Relaxed structures: amorphous Fe55Co30B10C5

A learned potential made each cell by melting and quenching, and DFT then relaxed it at 0 K.

A cell of the glass, with its volume free (10 B, 5 C, 30 Co and 55 Fe atoms), relaxed in r2SCAN:
100
Lattice="10.2163 0 0 0 10.2163 0 0 0 10.2163" pbc="T T T"
B 9.976 3.756 0.004
Co 1.234 5.285 0.033
B 6.332 2.656 0.141
Fe 8.723 5.547 0.116
Fe 4.839 1.171 0.346
Fe 9.711 1.555 0.323
Fe 4.069 3.598 0.412
Co 6.341 4.668 0.391
Co 1.661 2.879 0.512
B 3.326 5.564 0.626
Co 4.736 7.352 0.628
B 8.561 7.662 0.65
B 1.524 8.698 0.951
Fe 7.277 0.923 1.066
Co 9.742 9.336 1.051
C 4.953 9.35 1.22
Co 1.478 0.653 1.395
Fe 6.963 8.852 1.518
Fe 0.241 7.019 1.573
Fe 8.165 3.063 1.664
Fe 7.071 6.515 1.676
Fe 10.09 4.55 1.921
C 8.173 4.975 2.009
Co 5.57 2.78 2.059
Fe 2.565 7.011 2.125
Co 3.181 9.451 2.224
Co 2.372 4.482 2.255
Fe 4.696 5.467 2.328
Fe 3.17 2.125 2.464
Co 0.582 2.498 2.673
Fe 5.182 0.355 2.79
Fe 9.106 0.645 2.802
C 1.031 5.738 2.947
Co 5.01 8.04 2.911
Fe 8.782 8.129 2.932
Co 1.002 9.177 3.072
Fe 6.733 4.42 3.312
Fe 7.031 1.725 3.564
Fe 8.808 5.741 3.713
C 4.954 1.995 3.932
Co 6.753 6.943 3.873
Co 4.213 3.753 3.985
Fe 7.088 9.439 4.064
Co 0.543 7.15 4.178
Fe 3.048 0.589 4.342
Fe 0.503 4.347 4.334
C 4.537 9.377 4.343
Co 0.685 1.068 4.388
Co 8.655 3.193 4.419
Fe 3.112 7.935 4.422
Fe 2.548 5.579 4.494
Fe 4.928 5.853 4.87
Co 9.318 9.375 4.851
Co 2.24 2.933 4.961
Fe 5.567 0.562 5.309
Co 6.123 3.057 5.405
Fe 1.29 9.113 5.523
Fe 8.173 7.452 5.597
Fe 5.429 8.142 5.579
Co 7.033 5.159 5.716
Fe 8.066 1.044 5.783
Co 9.228 5.057 6.11
B 10.1 0.52 6.152
Fe 0.099 2.671 6.227
Fe 4.036 2.011 6.322
Fe 3.62 9.48 6.298
Fe 0.468 6.882 6.518
Fe 4.065 4.382 6.611
Fe 1.515 4.754 6.622
Co 3.238 6.595 6.904
Fe 1.761 0.898 6.952
B 6.212 1.699 6.95
Fe 7.954 3.093 7.045
B 2.322 2.929 7.12
Co 5.939 6.59 7.14
Fe 6.946 9.183 7.213
Fe 9.672 9.024 7.302
Co 1.862 8.394 7.791
Co 8.473 7.002 7.878
Fe 4.86 0.481 8.011
Fe 9.364 1.059 8.025
B 1.555 6.215 8.238
Fe 4.495 8.155 8.244
B 2.919 10.037 8.231
Fe 7.2 5.006 8.307
Fe 9.931 5.011 8.322
Co 5.458 3.145 8.471
Fe 0.728 2.827 8.571
Co 2.738 4.385 8.684
Fe 7.038 1.234 8.798
Fe 3.031 1.826 9.036
Fe 4.72 5.691 9.048
Fe 0.967 10.088 9.296
Co 8.188 3.134 9.447
Fe 0.037 7.531 9.384
Fe 8.363 9.375 9.409
Fe 6.794 7.23 9.497
Co 5.88 9.433 9.692
Fe 2.486 7.232 9.823
Fe 3.331 9.482 10.103

A cell of the glass, with its volume free (10 B, 5 C, 30 Co and 55 Fe atoms), relaxed in r2SCAN:
100
Lattice="10.2461 0 0 0 10.2461 0 0 0 10.2461" pbc="T T T"
Co 9.254 9.337 0.259
Co 8.555 3.725 0.398
Fe 4.153 8.602 0.491
Fe 5.085 0.895 0.651
Fe 5.409 3.777 0.695
B 0.078 7.648 0.694
Fe 6.859 9.465 0.673
Co 3.25 2.339 0.824
Fe 7.276 1.74 1.072
Fe 1.088 3.593 1.051
B 5.881 5.798 1.129
C 1.684 1.194 1.194
Fe 3.851 6.277 1.285
Fe 9.766 1.574 1.44
Fe 9.931 5.582 1.46
B 1.983 5.428 1.753
Fe 0.78 9.639 1.812
Co 7.61 5.56 2.088
Fe 8.737 7.736 2.053
C 4.88 9.338 2.093
B 7.144 3.571 2.152
Fe 3.359 0.398 2.255
Fe 5.868 7.601 2.37
Co 3.248 3.918 2.455
Co 1.185 7.263 2.491
Co 5.362 2.497 2.622
Co 8.409 10.002 2.584
Co 3.355 8.155 2.77
Co 6.056 0.262 2.913
Co 1.443 2.035 3.026
Fe 9.267 3.522 2.999
Co 5.383 5.092 2.982
Fe 7.72 1.87 3.383
Fe 0.958 4.712 3.411
Fe 3.084 5.858 3.758
Co 9.209 6.059 3.933
Fe 1.871 9.853 3.92
B 4.39 3.426 4.072
Co 7.459 8.126 4.113
Fe 9.963 8.491 4.06
Fe 9.906 0.779 4.215
Fe 7.156 4.142 4.244
Co 3.596 1.472 4.341
Fe 4.54 9.411 4.376
B 0.397 3.004 4.659
Fe 4.947 7.041 4.72
Fe 7.128 0.196 4.999
Fe 2.494 3.66 4.991
Fe 2.16 7.701 4.993
Co 5.824 2.202 5.067
Co 4.994 4.692 5.391
Co 7.133 6.229 5.395
Fe 8.539 2.363 5.615
Fe 1.56 1.448 5.73
Fe 1.096 5.463 5.713
B 2.889 9.963 5.681
Fe 8.933 4.745 5.979
Fe 0.798 9.309 6.149
Fe 9.748 7.105 6.186
Co 3.415 5.989 6.343
Fe 6.196 8.657 6.292
Fe 8.574 9.138 6.303
Fe 4.755 0.517 6.43
Co 3.865 2.736 6.615
Fe 0.542 3.316 6.792
Fe 6.581 3.73 6.763
Fe 3.827 8.358 6.798
Co 5.609 6.184 7.242
Fe 9.668 0.849 7.288
Co 6.964 1.047 7.287
Co 7.842 6.93 7.638
Fe 1.665 7.282 7.635
Fe 2.434 0.109 7.727
C 1.087 1.614 7.79
Fe 2.201 4.868 7.866
Fe 8.517 3.209 7.997
B 6.032 7.893 8.11
Fe 4.63 4.246 8.283
Fe 9.973 5.375 8.296
Fe 9.795 8.289 8.448
Co 7.538 9.237 8.585
Co 4.617 1.664 8.651
Fe 2.462 2.589 8.744
Fe 5.047 9.556 8.688
C 3.191 8.81 8.804
Fe 3.76 6.871 8.916
Fe 7.121 5.079 9.066
Co 6.56 2.73 9.16
Co 0.088 2.806 9.204
B 6.497 0.689 9.361
Fe 8.533 1.092 9.415
C 1.283 4.26 9.431
Fe 0.676 0.62 9.618
Co 1.544 8.511 9.814
B 5.056 5.54 9.871
Co 8.7 6.672 9.975
Fe 6.231 7.314 10.016
Fe 2.908 0.225 10.068
Co 3.132 4.548 10.145
Fe 1.336 6.174 10.074

A cell of the glass, with its volume free (10 B, 5 C, 30 Co and 55 Fe atoms), relaxed in r2SCAN:
100
Lattice="10.2285 0 0 0 10.2285 0 0 0 10.2285" pbc="T T T"
Fe 6.199 5.34 0.046
C 6.12 7.368 0.015
Fe 5.238 0.793 0.221
Fe 0.651 8.774 0.31
Fe 2.567 0.266 0.387
B 9.313 7.407 0.41
Fe 9.878 0.782 0.5
Co 2.526 6.762 0.487
Co 5.886 3.063 0.558
Fe 8.292 2.886 1.029
Fe 3.901 4.661 1.085
Fe 9.174 5.22 1.353
Fe 7.584 6.964 1.452
Fe 7.374 0.573 1.628
Co 1.48 4.756 1.602
Fe 4.832 6.837 1.682
Fe 6.207 8.767 1.687
Fe 1.546 2.152 1.841
Co 2.716 8.528 1.908
Co 3.988 2.095 2.046
B 10.096 3.367 2
Fe 8.988 8.95 1.982
Fe 0.459 7.212 2.136
C 2.704 0.55 2.246
Co 4.445 9.972 2.153
Fe 6.64 4.886 2.431
Fe 0.928 9.937 2.542
B 4.881 3.762 2.664
Fe 6.497 2.48 2.806
Fe 9.3 1.491 2.899
Fe 2.685 6.415 2.947
Co 8.608 3.912 3.322
Fe 2.83 3.866 3.429
C 7.464 0.88 3.544
Co 8.648 6.355 3.617
Co 6.357 6.97 3.684
Co 7.43 9.018 3.745
Fe 4.419 8.208 3.931
Co 5.603 0.497 4.003
Fe 0.585 3.12 4.024
Fe 4.626 5.412 3.964
Co 0.671 5.586 3.962
Fe 3.156 0.859 4.059
Co 2.041 8.543 4.383
Fe 9.85 8.46 4.351
Co 0.709 0.696 4.671
Fe 4.895 2.976 4.652
Fe 7.48 2.507 4.947
Co 8.6 0.468 4.96
Co 6.803 4.816 5.278
Co 2.804 6.497 5.35
B 4.067 9.724 5.313
Co 2.389 2.546 5.487
B 3.495 4.366 5.467
Fe 9.239 4.602 5.485
C 8.312 9.007 5.632
Fe 7.778 7.108 5.676
Fe 6.098 9.038 5.848
Co 5.346 6.699 5.927
Fe 0.144 6.733 6.069
Co 10.012 2.338 6.233
Fe 1.558 4.566 6.269
Fe 2.353 0.374 6.428
Fe 4.943 1.037 6.384
B 6.013 3 6.458
Co 1.488 8.492 6.647
Co 9.905 9.99 6.78
Fe 7.665 1 7.096
Fe 4.01 8.538 7.144
Fe 3.93 3.167 7.235
Fe 7.927 3.349 7.174
B 8.017 5.437 7.231
Co 3.891 5.492 7.169
C 8.764 6.813 7.369
Co 7.957 8.729 7.496
Co 6.091 4.878 7.829
Fe 1.631 2.565 7.902
Co 1.932 6.543 7.881
Fe 10.059 4.64 7.959
Fe 6.07 7.416 8.159
Fe 5.936 9.926 8.296
Fe 3.662 0.651 8.46
Fe 5.775 2.383 8.491
Fe 10.014 7.911 8.457
Fe 1.027 0.118 8.596
Fe 9.618 1.984 8.59
B 9.043 10.092 8.669
Co 2.429 8.52 8.972
Fe 2.381 4.599 9.073
B 4.596 4.239 9.18
Fe 8.079 6.508 9.222
Co 8.142 4.108 9.345
Fe 4.233 6.418 9.259
Fe 7.548 1.245 9.544
B 1.377 1.777 9.842
Fe 3.438 2.601 9.912
Fe 0.486 6.067 9.896
Fe 4.531 8.739 10.01
Co 7.845 8.992 9.996
Co 0.353 3.466 10.183

A cell of the glass, with its volume free (10 B, 5 C, 30 Co and 55 Fe atoms), relaxed in r2SCAN:
100
Lattice="10.2413 0 0 0 10.2413 0 0 0 10.2413" pbc="T T T"
Fe 1.41 3.837 0.111
Fe 8.952 4.143 0.144
Fe 4.088 2.488 0.223
Fe 0.111 6.355 0.167
Fe 6.328 6.963 0.215
Co 7.3 9.164 0.151
Fe 9.615 1.441 0.365
B 7.548 0.946 0.526
B 1.737 7.596 0.606
Fe 3.552 10.191 0.856
Fe 1.671 1.566 1.197
Co 2.464 5.76 1.24
Fe 0.727 9.317 1.31
Co 6.537 4.789 1.501
C 5.489 3.006 1.603
Co 8.917 7.851 1.556
Co 5.356 8.83 1.584
B 0.521 4.973 1.717
Fe 5.896 0.998 1.911
Fe 7.951 2.393 2.038
Fe 4.74 6.494 1.982
Co 10.126 3.175 2.177
Fe 8.683 5.542 2.178
Co 2.878 8.204 2.217
Co 8.123 9.982 2.153
Co 4.274 4.315 2.345
Fe 0.739 6.88 2.458
Fe 3.746 2.008 2.65
Co 7.042 7.412 2.774
Fe 2.097 3.896 2.926
Fe 9.873 0.896 2.952
Co 1.926 0.133 3.239
B 1.345 2.037 3.206
Fe 4.12 9.922 3.382
Co 6.076 3.045 3.458
Co 0.296 8.777 3.617
Fe 2.82 6.117 3.829
Fe 6.339 9.491 3.766
Co 8.271 3.903 3.854
Co 4.806 7.702 3.898
Fe 0.291 5.06 3.993
Fe 6.384 5.49 4.127
Fe 7.845 1.251 4.539
Co 8.999 6.751 4.456
C 0.858 7.044 4.46
Fe 8.489 9.076 4.519
Co 0.068 2.806 4.708
Fe 2.642 1.971 4.785
Co 2.52 8.372 4.782
Fe 5.275 1.197 4.855
Fe 4.402 3.89 4.97
B 3.232 0.098 5.17
Fe 0.274 0.456 5.31
Co 2.063 4.198 5.486
Co 6.765 3.151 5.723
Co 4.196 6.472 5.689
Fe 6.622 7.59 5.652
B 6.757 9.796 5.756
Fe 8.709 4.766 6.003
Fe 0.414 8.417 5.992
Fe 4.685 9.134 6.001
Fe 1.109 6.109 6.287
Co 9.02 2.052 6.575
C 3.276 3.232 6.616
B 0.259 3.882 6.594
Fe 6.248 5.257 6.642
Fe 1.37 2.101 6.77
Fe 8.564 9.84 6.81
Co 2.159 9.949 6.837
Fe 3.82 1.412 6.888
Fe 8.665 7.264 6.855
Fe 6.418 1.134 7.057
Co 2.8 7.695 7.269
Co 3.902 5.051 7.435
B 8.009 5.502 7.877
B 6.89 6.863 7.895
Fe 0.205 0.388 8.028
Fe 7.77 3.393 8.007
Fe 1.957 3.99 8.049
Co 6.685 8.91 7.964
Fe 5.067 3.128 8.061
Fe 4.897 7.135 8.138
Co 0.327 7.638 8.195
Fe 10.014 5.19 8.253
Fe 4.059 9.623 8.368
Co 10.104 2.82 8.606
Co 8.053 1.015 8.764
C 4.192 1.335 8.8
Fe 2.174 6.226 9.008
Fe 2.238 1.426 9.074
Fe 6.412 5.056 9.099
Fe 1.854 9.002 9.293
Co 8.388 6.95 9.352
Fe 9.454 9.16 9.62
Fe 5.765 0.606 9.658
B 5.41 8.792 9.655
C 0.831 0.277 9.99
Fe 4.199 4.991 10.04
Fe 6.658 2.853 10.226
Fe 3.752 7.662 10.21
